Relaxed structures: I4/mmm NbPd3(112) on P-62m Pd2Ge(11-21)

2 cells of NbPd3(112) on 1 of Pd2Ge(11-21), with [3-1-1] along [1-213]; the film is strained by +4.8% and −0.7% in the plane and −1.3% along its normal. The learned potential PET-MAD placed the film on the substrate, for up to three pairs of terminations. DFT then relaxed up to 6 Å on each side of the interface, with the rest of the substrate held and the rest of the film rigid, and the same atoms of each slab alone.

The interface (15 Ge, 12 Nb and 66 Pd atoms), relaxed in r2SCAN+rVV10:
93
Lattice="7.5238 0 0 1.3411 7.4033 0 0 0 38.4" pbc="T T F"
Ge 1.754 6.913 7.317
Pd 3.287 5.077 7.528
Pd 5.591 0.021 7.89
Pd 7.864 1.909 7.89
Pd 5.079 2.944 7.957
Ge 2.545 2.882 8.317
Ge 5.58 5.43 8.321
Pd 2.719 0.235 8.417
Pd 8.149 4.775 8.419
Ge 6.204 1.598 9.699
Pd 1.607 7.089 9.823
Pd 3.791 2.05 10.31
Pd 6.17 4.051 10.315
Pd 3.403 4.923 10.27
Pd 6.337 6.848 10.649
Pd 1.003 2.395 10.651
Ge 2.419 0.101 10.942
Ge 8.336 5.048 10.944
Ge 4.568 3.539 12.13
Pd 6.172 1.619 12.186
Pd 1.794 6.861 12.643
Pd 2.18 3.987 12.687
Pd 4.553 5.968 12.687
Pd 3.408 1.388 13.074
Pd 6.891 4.298 13.074
Ge 0.808 2.019 13.287
Ge 6.734 6.968 13.288
Ge 2.939 5.492 14.509
Pd 4.535 3.58 14.635
Pd 1.552 0.505 15.075
Pd 6.352 1.395 15.103
Pd 8.092 5.963 15.075
Pd 1.745 3.325 15.439
Pd 5.281 6.282 15.441
Ge 3.839 1.462 15.694
Ge 6.745 3.881 15.691
Pd 2.958 5.461 17.039
Ge 1.391 7.337 17.131
Pd 4.803 3.26 17.53
Pd 5.252 0.484 17.646
Pd 7.454 2.318 17.643
Pd 2.424 0.829 17.673
Pd 7.605 5.164 17.672
Ge 2.182 3.333 17.947
Ge 5.19 5.854 17.949
Nb 5.984 1.846 19.934
Nb 2.912 5.523 19.922
Pd 1.028 0.909 19.982
Pd 3.372 2.697 19.962
Pd 0.733 3.662 19.986
Pd 5.612 4.568 19.962
Pd 7.789 6.554 19.981
Pd 5.132 7.336 19.988
Pd 3.938 4.295 22.131
Pd 7.023 0.6 22.204
Pd 4.375 1.526 22.184
Nb 1.706 2.453 22.16
Pd 6.585 3.372 22.183
Pd 1.293 5.245 22.155
Nb 6.149 6.163 22.16
Pd 3.474 7.067 22.156
Pd 5.377 0.299 24.403
Pd 2.731 1.221 24.402
Pd 7.614 2.167 24.403
Nb 4.953 3.08 24.428
Pd 2.302 4.001 24.376
Pd 7.178 4.934 24.402
Pd 4.519 5.853 24.377
Nb 1.857 6.787 24.429
Nb 3.74 0.028 26.615
Pd 1.085 0.953 26.617
Pd 5.955 1.879 26.615
Pd 3.303 2.805 26.616
Nb 8.172 3.729 26.615
Pd 5.517 4.654 26.617
Pd 2.864 5.58 26.615
Pd 7.736 6.507 26.616
Pd 4.322 1.584 28.836
Pd 1.653 2.526 28.846
Pd 6.54 3.437 28.835
Pd 1.23 5.286 28.836
Pd 6.085 6.227 28.846
Pd 3.449 7.139 28.835
Nb 6.988 0.642 28.939
Nb 3.897 4.344 28.939
Nb 2.662 1.322 30.889
Nb 7.095 5.023 30.889
Pd 5.365 0.331 31.069
Pd 7.587 2.187 31.07
Pd 4.895 3.151 31.097
Pd 2.274 4.032 31.069
Pd 4.496 5.889 31.07
Pd 1.803 6.853 31.097

The strained slab of I4/mmm NbPd3(112) alone (12 Nb and 36 Pd atoms), relaxed in r2SCAN+rVV10:
48
Lattice="7.5238 0 0 1.3411 7.4033 0 0 0 25.6" pbc="T T F"
Pd 1.119 0.927 7.234
Pd 3.322 2.768 7.233
Pd 0.713 3.653 7.195
Pd 5.552 4.629 7.233
Pd 7.754 6.471 7.233
Pd 5.143 7.353 7.195
Nb 6.013 1.813 7.426
Nb 2.923 5.514 7.426
Nb 1.703 2.468 9.357
Nb 6.136 6.17 9.357
Pd 7.03 0.594 9.459
Pd 4.363 1.517 9.476
Pd 6.597 3.383 9.477
Pd 3.939 4.295 9.458
Pd 1.272 5.219 9.476
Pd 3.505 7.084 9.477
Pd 5.375 0.302 11.681
Pd 2.724 1.246 11.699
Pd 7.612 2.17 11.681
Nb 4.959 3.074 11.743
Pd 2.284 4.003 11.681
Pd 7.157 4.947 11.698
Pd 4.521 5.872 11.681
Nb 1.868 6.776 11.744
Nb 3.736 0.033 13.905
Pd 1.081 0.958 13.907
Pd 5.951 1.884 13.906
Pd 3.3 2.811 13.906
Nb 8.169 3.735 13.905
Pd 5.514 4.66 13.907
Pd 2.86 5.586 13.906
Pd 7.732 6.512 13.906
Pd 4.318 1.59 16.126
Pd 1.649 2.531 16.136
Pd 6.537 3.443 16.125
Pd 1.226 5.292 16.126
Pd 6.082 6.233 16.136
Pd 3.445 7.144 16.125
Nb 6.985 0.647 16.229
Nb 3.893 4.349 16.229
Nb 2.659 1.327 18.18
Nb 7.091 5.029 18.18
Pd 5.362 0.336 18.36
Pd 7.584 2.192 18.36
Pd 4.891 3.157 18.388
Pd 2.27 4.038 18.36
Pd 4.492 5.894 18.36
Pd 1.8 6.859 18.388
